Relaxed structures from a DFT study of interstitial H in amorphous In-Ga-Zn oxide (In:Ga:Zn = 10:1:1)

They can include metastable forms and reference structures, such as a clean host or a free molecule. Learned potentials proposed many of the starting structures, and made any amorphous part.

A periodic cell (Ga6HIn60O105Zn6, charge -1), relaxed in r2SCAN:
178
Lattice="13.3122 0 0 0 13.3122 0 0 0 13.3122" pbc="T T T"
O 5.053 6.333 0.046
In 12.066 8.801 0.235
In 2.234 2.777 0.434
Zn 7.079 6.062 0.498
O 2.934 0.738 0.636
In 7.797 12.673 0.644
O 9.991 8.158 0.679
In 10.021 3.644 0.754
In 8.054 9.01 0.778
O 6.438 4.185 0.896
O 9.098 5.55 0.857
O 1.171 11.733 0.933
O 10.935 1.691 1.025
O 5.848 9.281 0.981
O 6.306 0.951 1.097
Zn 12.873 1.954 1.132
O 3.679 4.135 1.104
In 2.781 6.146 1.153
O 3.354 8.171 1.237
In 12.364 12.2 1.223
Ga 7.305 2.56 1.343
Zn 5.182 11.095 1.286
In 1.969 9.786 1.413
O 11.842 4.647 1.545
O 8.218 10.846 1.604
O 12.446 7.407 1.782
O 11.991 10.279 1.798
In 10.637 6.515 1.95
O 0.135 0.416 2.146
O 7.149 7.287 2.207
O 3.477 11.12 2.18
O 1.286 2.849 2.314
O 8.854 2.924 2.47
In 5.115 8.004 2.52
In 2.235 12.952 2.507
In 5.289 4.358 2.732
O 8.135 0.02 2.788
In 9.965 1.155 2.939
O 1.517 5.904 2.875
O 4.244 6.187 3.034
O 6.355 2.576 3.092
O 5.906 11.74 3.126
O 11.076 12.663 3.061
In 13.165 4.133 3.205
In 5.952 0.552 3.448
O 1.427 9.115 3.39
In 0.148 7.517 3.527
O 3.845 0.623 3.587
In 8.003 11.341 3.57
Ga 7.855 6.45 3.662
O 9.681 6.379 3.774
In 11.364 10.519 3.757
O 11.814 2.429 3.912
In 2.555 2.38 4.138
O 9.437 9.808 4.082
In 12.715 0.403 4.212
O 3.944 3.889 4.247
O 6.934 4.945 4.189
Ga 2.813 5.383 4.183
In 4.289 10.95 4.22
O 4.854 8.958 4.341
O 12.509 5.821 4.437
O 1.416 0.698 4.471
O 2.327 11.565 4.554
In 7.811 2.936 4.65
O 1.319 4.027 4.806
O 12.28 8.875 4.829
O 12.771 11.634 4.925
O 9.381 1.369 4.984
O 7.405 7.343 5.233
In 0.976 10.088 5.233
O 6.583 1.167 5.465
In 10.679 5.578 5.459
O 7.618 11.573 5.54
In 8.846 8.719 5.708
O 9.409 3.956 5.822
O 2.664 6.318 5.754
In 2.787 13.138 5.867
In 11.072 2.421 5.994
In 4.146 7.996 6.05
O 3.246 1.806 6.249
In 0.577 5.39 6.218
O 4.599 11.783 6.202
O 12.325 0.764 6.283
In 6.746 5.644 6.344
In 8.608 13.292 6.354
O 2.566 9.316 6.524
O 6.886 3.542 6.639
O 10.184 7.289 6.627
O 11.956 4.329 6.703
In 5.251 2.228 6.835
O 0.307 7.343 6.871
O 5.037 6.429 7.04
In 11.95 8.525 6.967
O 10.254 11.943 6.965
In 12.348 12.077 7.032
O 0.06 10.164 7.216
In 6.528 10.832 7.242
O 8.19 9.5 7.434
Zn 2.251 2.834 7.643
Zn 3.429 5.415 7.627
O 5.088 9.278 7.624
O 9.796 1.629 7.68
O 2.078 12.404 7.732
In 8.653 3.411 7.911
O 1.217 4.43 7.931
In 3.557 10.866 7.856
O 4.089 3.658 8.027
O 7.526 12.608 7.992
O 7.993 5.534 8.08
In 1.486 8.435 8.202
In 9.537 10.753 8.504
In 9.752 6.453 8.684
O 11.126 9.411 8.682
O 5.42 1.415 8.782
In 12.46 4.49 8.862
O 11.801 6.577 8.898
O 2.841 6.816 8.859
O 12.536 12.8 9.077
O 10.25 4.307 9.159
O 5.162 11.699 9.152
Ga 6.278 13.197 9.198
In 11.059 1.053 9.292
O 2.249 1.847 9.329
O 2.886 9.641 9.404
O 12.6 2.463 9.454
In 4.523 8.089 9.49
In 1.351 13.203 9.512
O 6.399 7.227 9.739
O 7.793 3.165 9.836
O 7.866 10.559 9.8
In 4.19 2.684 10.025
In 6.868 5.216 9.972
O 0.601 8.091 10.157
O 10.102 12.239 10.164
O 9.507 7.693 10.367
In 11.765 8.152 10.354
O 4.992 4.652 10.581
O 0.331 4.797 10.667
In 7.585 8.674 10.693
Ga 9.605 3.714 10.849
In 1.803 6.299 10.794
O 7.212 13.274 10.832
O 9.995 1.821 10.926
In 0.89 2.67 10.886
O 0.936 11.379 10.868
In 12.115 11.643 10.937
Ga 8.45 11.857 10.996
O 5.556 9.331 11.132
In 4.81 11.263 11.232
Zn 7.386 1.955 11.33
O 8.45 5.155 11.334
O 3.236 7.731 11.348
In 1.788 9.462 11.343
O 3.731 13.065 11.347
O 0.853 0.633 11.423
O 11.516 9.792 11.687
O 5.495 2.28 11.836
O 2.895 3.214 11.755
O 10.83 4.274 12.197
O 11.76 6.951 12.215
H 9.697 10.175 12.152
O 8.734 10.383 12.24
In 9.62 6.608 12.303
O 3.269 10.483 12.516
In 1.997 12.524 12.485
In 4.856 4.294 12.623
O 7.638 7.612 12.582
In 9.953 0.689 12.696
In 12.775 5.076 12.745
O 11.66 12.724 12.672
In 4.64 8.33 12.774
In 4.841 0.636 12.938
O 1.468 5.824 12.893
O 0.247 3.02 12.988
O 5.86 12.006 13.031
O 8.405 2.418 13.063
O 0.8 9.05 13.161

A periodic cell (Ga6HIn60O105Zn6, charge -1), relaxed in HSE06:
178
Lattice="13.3122 0 0 0 13.3122 0 0 0 13.3122" pbc="T T T"
O 5.062 6.338 0.015
In 12.061 8.81 0.234
In 2.235 2.785 0.434
Zn 7.07 6.074 0.504
O 2.929 0.759 0.63
In 7.807 12.686 0.649
O 9.977 8.172 0.679
In 10.025 3.645 0.753
O 9.109 5.554 0.829
In 8.048 9.025 0.761
O 6.423 4.186 0.9
O 1.186 11.742 0.92
O 10.945 1.697 1.033
O 5.835 9.253 0.984
O 6.311 0.954 1.098
O 3.662 4.156 1.085
In 2.756 6.145 1.147
Zn 12.882 1.969 1.16
O 3.342 8.154 1.241
In 12.379 12.215 1.226
Ga 7.311 2.565 1.337
Zn 5.218 11.082 1.317
In 1.98 9.792 1.403
O 11.84 4.658 1.548
O 8.132 10.842 1.62
O 12.408 7.438 1.798
O 11.962 10.307 1.779
In 10.623 6.517 1.933
O 0.162 0.404 2.16
O 7.139 7.266 2.221
O 3.479 11.12 2.18
O 1.254 2.863 2.304
O 8.861 2.92 2.456
In 5.108 7.986 2.518
In 2.248 12.957 2.49
In 5.282 4.35 2.73
O 8.142 0.024 2.778
In 9.957 1.161 2.947
O 1.512 5.931 2.872
O 4.245 6.175 3.021
O 6.365 2.585 3.079
O 11.089 12.689 3.057
In 13.152 4.148 3.208
O 5.889 11.77 3.159
In 5.925 0.576 3.448
O 1.391 9.143 3.375
O 3.817 0.653 3.547
In 0.139 7.53 3.513
In 7.999 11.371 3.575
Ga 7.854 6.421 3.664
In 11.372 10.526 3.743
O 9.682 6.351 3.757
O 11.81 2.426 3.917
In 2.527 2.38 4.145
O 9.447 9.855 4.116
In 12.718 0.405 4.211
O 3.907 3.883 4.202
O 6.927 4.931 4.211
Ga 2.804 5.391 4.17
In 4.279 10.949 4.221
O 4.827 8.954 4.327
O 12.511 5.835 4.442
O 1.406 0.708 4.512
O 2.335 11.58 4.564
In 7.784 2.922 4.675
O 1.305 4.041 4.789
O 12.282 8.881 4.819
O 12.762 11.635 4.914
O 9.352 1.363 4.998
O 7.448 7.318 5.24
In 0.979 10.109 5.224
O 6.515 1.22 5.441
In 10.679 5.568 5.452
O 7.621 11.64 5.528
O 2.656 6.32 5.742
In 8.879 8.692 5.693
O 9.406 3.95 5.822
In 2.782 13.141 5.883
In 11.059 2.422 5.982
In 4.142 8.01 6.05
In 0.574 5.394 6.21
O 4.591 11.768 6.203
O 12.284 0.751 6.268
O 3.255 1.8 6.252
In 6.769 5.64 6.359
In 8.664 13.273 6.397
O 2.558 9.312 6.527
O 10.212 7.278 6.621
O 6.895 3.545 6.677
O 11.951 4.323 6.689
In 5.249 2.233 6.859
O 0.297 7.33 6.911
In 11.97 8.534 6.937
O 5.044 6.429 6.98
O 10.257 11.925 7.007
In 12.334 12.08 7.022
O 0.049 10.186 7.186
In 6.535 10.845 7.191
O 8.2 9.535 7.372
Zn 3.45 5.425 7.616
O 5.096 9.293 7.617
O 9.807 1.624 7.69
Zn 2.258 2.831 7.659
O 2.112 12.41 7.753
In 8.664 3.405 7.922
O 1.2 4.422 7.906
In 3.571 10.864 7.872
O 4.087 3.66 8.037
O 7.484 12.61 7.975
O 8.012 5.536 8.092
In 1.503 8.415 8.202
In 9.557 10.693 8.513
In 9.776 6.428 8.697
O 11.136 9.36 8.659
O 5.419 1.416 8.799
In 12.477 4.476 8.853
O 11.802 6.534 8.947
O 2.854 6.814 8.863
O 10.265 4.277 9.15
O 12.537 12.805 9.072
O 5.14 11.699 9.197
Ga 6.261 13.184 9.207
In 11.084 1.068 9.294
O 2.258 1.842 9.342
O 2.878 9.626 9.393
O 12.622 2.464 9.456
In 4.511 8.098 9.506
In 1.34 13.206 9.506
O 6.373 7.21 9.733
O 7.898 10.514 9.798
O 7.825 3.164 9.854
In 4.197 2.686 10.035
In 6.895 5.214 9.982
O 0.605 8.094 10.154
O 10.116 12.196 10.158
O 9.5 7.696 10.348
In 11.771 8.138 10.353
O 5.045 4.617 10.595
O 0.352 4.79 10.661
In 7.564 8.644 10.675
Ga 9.625 3.699 10.848
In 1.784 6.313 10.801
O 7.231 13.252 10.82
O 10.026 1.8 10.931
In 0.906 2.669 10.891
O 0.931 11.382 10.876
In 12.115 11.645 10.949
Ga 8.46 11.84 10.969
O 5.549 9.318 11.138
Zn 7.379 1.945 11.336
O 8.498 5.174 11.3
O 3.22 7.727 11.347
In 1.776 9.465 11.345
In 4.813 11.251 11.267
O 0.862 0.634 11.407
O 3.73 13.037 11.395
O 11.54 9.779 11.672
O 5.485 2.258 11.849
O 2.902 3.22 11.754
O 10.849 4.235 12.202
O 11.744 6.944 12.22
H 9.689 10.2 12.163
In 9.615 6.633 12.296
O 8.74 10.429 12.263
O 3.274 10.437 12.513
In 1.985 12.537 12.479
In 4.858 4.293 12.626
O 7.653 7.63 12.572
In 9.965 0.695 12.711
In 12.768 5.06 12.727
O 11.669 12.722 12.68
In 4.613 8.33 12.777
O 1.44 5.841 12.893
In 4.838 0.629 12.959
O 0.265 3.017 12.983
O 5.859 12.009 13.049
O 8.409 2.436 13.057
O 0.792 9.068 13.168

A periodic cell (Ga6In60O105Zn6), relaxed in r2SCAN:
177
Lattice="13.3122 0 0 0 13.3122 0 0 0 13.3122" pbc="T T T"
In 12.084 8.912 0.19
In 2.248 2.811 0.413
In 8.188 9.487 0.37
O 2.872 0.739 0.592
Zn 7.197 6.005 0.588
O 9.969 8.357 0.579
In 7.658 12.791 0.664
O 9.163 5.664 0.77
O 5.868 9.194 0.849
O 6.536 4.028 0.906
O 1.156 11.693 0.88
In 10.119 3.794 1.039
O 3.709 4.188 1.04
O 3.424 8.065 1.095
O 11.105 1.792 1.211
In 2.686 6.126 1.154
In 12.393 12.288 1.247
O 6.09 0.918 1.253
In 2.084 9.744 1.292
Zn 13.038 1.982 1.368
Ga 7.297 2.389 1.423
Zn 5.385 11.018 1.368
O 11.88 4.815 1.555
O 11.888 10.38 1.735
O 7.652 10.873 1.703
O 12.379 7.558 1.783
In 10.545 6.771 1.932
O 3.566 11.051 2.122
O 0.282 0.357 2.317
O 1.262 2.913 2.313
O 7.063 7.09 2.254
O 8.851 2.923 2.426
In 5.149 7.974 2.44
In 2.302 12.841 2.395
O 8.219 0.031 2.692
In 5.325 4.36 2.734
O 1.466 5.928 2.868
In 9.988 1.165 2.98
O 4.211 6.166 2.978
O 11.13 12.71 3.08
O 6.387 2.563 3.18
In 13.146 4.227 3.233
O 1.467 9.141 3.311
O 5.829 11.858 3.314
In 5.762 0.612 3.546
In 0.151 7.565 3.497
O 3.655 0.664 3.584
In 7.953 11.424 3.614
O 9.64 6.285 3.708
Ga 7.813 6.436 3.747
In 11.349 10.564 3.732
O 11.804 2.476 3.928
O 9.416 9.859 4.069
In 2.461 2.384 4.188
O 3.896 3.858 4.156
Ga 2.808 5.38 4.158
In 4.215 10.89 4.225
In 12.724 0.408 4.315
O 6.896 4.927 4.302
O 4.851 8.922 4.275
O 12.488 5.891 4.446
O 2.277 11.673 4.448
In 7.76 2.916 4.768
O 1.304 4.092 4.796
O 12.294 8.924 4.76
O 12.764 11.637 4.947
O 1.244 0.948 4.974
O 9.319 1.364 4.986
In 0.987 10.118 5.164
O 7.433 7.369 5.302
In 10.65 5.61 5.431
O 6.551 1.122 5.524
O 7.7 11.446 5.617
O 2.67 6.31 5.733
O 9.381 3.977 5.843
In 8.755 8.88 5.764
In 2.768 13.162 5.882
In 11.019 2.461 5.982
In 4.13 7.972 5.992
In 0.559 5.404 6.232
O 4.56 11.758 6.185
O 12.079 0.715 6.343
O 3.338 1.807 6.268
In 6.744 5.66 6.416
O 2.568 9.331 6.437
In 8.65 13.254 6.411
O 10.154 7.353 6.563
O 6.875 3.532 6.723
O 11.919 4.349 6.688
O 0.297 7.364 6.797
In 5.266 2.211 6.914
In 11.941 8.547 6.875
O 5.009 6.431 7.039
O 10.243 11.847 6.964
In 12.341 12.019 7.045
O 0.09 10.135 7.176
In 6.46 10.835 7.245
Zn 2.258 2.804 7.623
Zn 3.429 5.388 7.615
O 5.051 9.245 7.59
O 8.1 9.46 7.602
O 9.695 1.612 7.662
O 2.087 12.368 7.72
In 3.531 10.834 7.84
O 1.177 4.376 7.915
In 8.631 3.407 7.961
O 7.55 12.537 8.033
O 4.076 3.648 8.069
O 8.003 5.523 8.121
In 1.447 8.433 8.149
In 9.801 6.443 8.586
O 11.159 9.383 8.626
In 9.562 10.714 8.555
O 5.445 1.39 8.84
In 12.457 4.44 8.848
O 11.84 6.535 8.842
O 2.772 6.774 8.821
O 12.581 12.779 9.032
O 5.193 11.638 9.132
In 11.044 0.981 9.167
O 10.248 4.309 9.184
Ga 6.282 13.152 9.212
O 2.225 1.819 9.31
In 4.437 8.044 9.428
O 2.829 9.595 9.354
O 12.521 2.427 9.505
In 1.365 13.169 9.488
O 6.299 7.135 9.655
O 7.776 3.196 9.918
In 4.176 2.646 10.043
In 6.865 5.188 10.031
O 0.607 8.031 10.138
O 8.141 10.521 10.079
O 10.198 12.323 10.079
O 9.504 7.693 10.223
In 11.787 8.117 10.294
In 7.516 8.612 10.376
O 4.987 4.593 10.59
O 9.812 1.767 10.739
O 0.288 4.739 10.68
Ga 9.56 3.721 10.832
In 1.778 6.256 10.778
O 0.925 11.345 10.831
O 7.225 13.245 10.814
In 0.878 2.616 10.882
O 5.509 9.312 10.982
In 12.127 11.688 10.953
Ga 8.605 12.011 11.028
Zn 7.44 1.82 11.32
O 3.25 7.666 11.333
In 1.774 9.42 11.311
In 4.798 11.242 11.251
O 3.712 13.063 11.274
O 0.789 0.581 11.391
O 8.488 5.188 11.404
O 11.66 9.767 11.602
O 2.88 3.134 11.733
O 5.554 2.238 11.87
In 9.539 6.824 12.23
O 11.668 6.811 12.166
O 10.765 3.684 12.337
O 7.718 7.959 12.385
In 1.984 12.486 12.422
O 3.19 10.512 12.473
In 10.551 1.309 12.578
In 4.971 4.234 12.631
In 12.738 5 12.739
In 4.802 8.178 12.656
O 11.663 12.862 12.689
O 8.778 11.509 12.753
In 4.769 0.628 12.926
O 1.43 5.752 12.876
O 0.228 2.958 13.015
O 5.764 12.039 13.033
O 0.829 8.958 13.144
O 8.382 1.519 13.217
O 5.413 6.249 13.168
